Relaxed point defects in NbO2 (I41/a)

Each is one defect in a periodic cell, named by the atoms that it adds and removes. Nearby atoms may have rearranged, and its site needn't be the most stable one. Unless it was free, the lattice is the bulk crystal's, which may come from another functional.

One interstitial Si atom (Nb32O64Si, net moment 4 μB), relaxed in r2SCAN with the lattice free:
97
Lattice="6.9276 -6.9275 2.984 6.9284 6.9275 2.982 6.9281 20.7809 14.9143" pbc="T T T"
Nb 5.133 5.25 2.796
O 6.77 -5.137 2.918
O 3.576 1.663 2.898
O 6.742 1.65 3.036
Nb 5.109 -1.787 3.112
O 3.195 5.149 3.06
Nb 5.042 1.615 4.193
Nb 8.808 5.296 4.196
Nb 8.728 -1.646 4.303
O 8.368 3.185 4.486
O 5.482 3.719 4.481
O 5.185 6.633 4.541
O 8.529 7.18 4.472
O 8.645 -3.628 4.591
O 8.698 0.272 4.559
Si 6.925 3.453 5.214
Nb 8.457 8.665 5.832
O 10.634 1.864 5.903
O 6.655 2.011 5.946
O 7.187 4.898 5.94
O 10.123 5.204 5.893
O 3.826 8.658 5.954
O 6.536 8.663 5.993
Nb 8.763 1.571 6.236
Nb 5.073 5.331 6.231
Nb 12.162 1.618 7.29
O 8.726 3.266 7.392
O 8.602 7.191 7.373
O 5.167 10.765 7.444
O 8.711 0.103 7.539
O 12.167 3.634 7.531
O 12.263 6.672 7.493
O 8.638 9.977 7.456
Nb 8.713 5.248 7.633
Nb 5.156 8.844 7.622
Nb 8.626 11.912 7.573
Nb 12.288 5.17 8.82
O 7.078 12.076 8.834
O 6.702 8.645 8.906
O 10.653 8.609 8.853
O 10.123 11.968 8.921
O 10.24 5.221 8.975
O 14.227 5.191 8.958
Nb 8.735 8.573 9.105
Nb 5.078 12.167 9.11
Nb 8.587 12.234 10.306
O 12.148 6.648 10.379
O 8.612 10.155 10.414
O 12.045 10.574 10.38
O 8.64 14.156 10.421
O 12.081 13.727 10.487
Nb 12.047 8.584 10.609
Nb 15.723 8.663 11.811
Nb 11.986 12.113 11.812
O 13.636 8.687 11.887
O 10.016 12.105 11.886
O 14.059 12.091 11.898
O 6.595 15.582 11.883
O 10.545 15.601 11.881
O 10.547 8.656 11.99
Nb 8.515 15.583 12.103
Nb 12.125 8.802 13.24
Nb 15.598 11.974 13.238
Nb 12.078 15.468 13.271
O 12.115 13.537 13.428
O 8.671 14.008 13.355
O 12.14 17.512 13.431
O 15.592 10.049 13.46
O 12.128 10.728 13.456
O 15.556 13.995 13.5
O 8.641 17.098 13.452
Nb 8.67 19.189 13.526
O 12.159 20.629 13.469
Nb 15.44 15.563 14.743
Nb 12.313 19.064 14.728
O 14.204 12.115 14.878
O 17.003 12.13 14.885
O 13.501 15.579 14.911
O 14.242 19.025 14.944
O 10.284 19.065 14.867
O 10.724 22.525 14.905
O 10.68 15.62 14.961
Nb 12.28 12.124 15.085
O 15.598 14.224 16.434
O 15.598 16.968 16.361
O 12.167 17.678 16.364
O 12.152 20.403 16.399
O 12.157 24.45 16.425
Nb 12.16 15.74 16.526
Nb 12.14 22.367 16.516
Nb 15.628 18.901 16.571
Nb 15.659 22.439 17.717
O 17.188 19.03 17.825
O 14.088 19.027 17.88
O 14.053 26.035 17.934
Nb 15.729 15.662 18.028
O 19.047 20.626 19.334
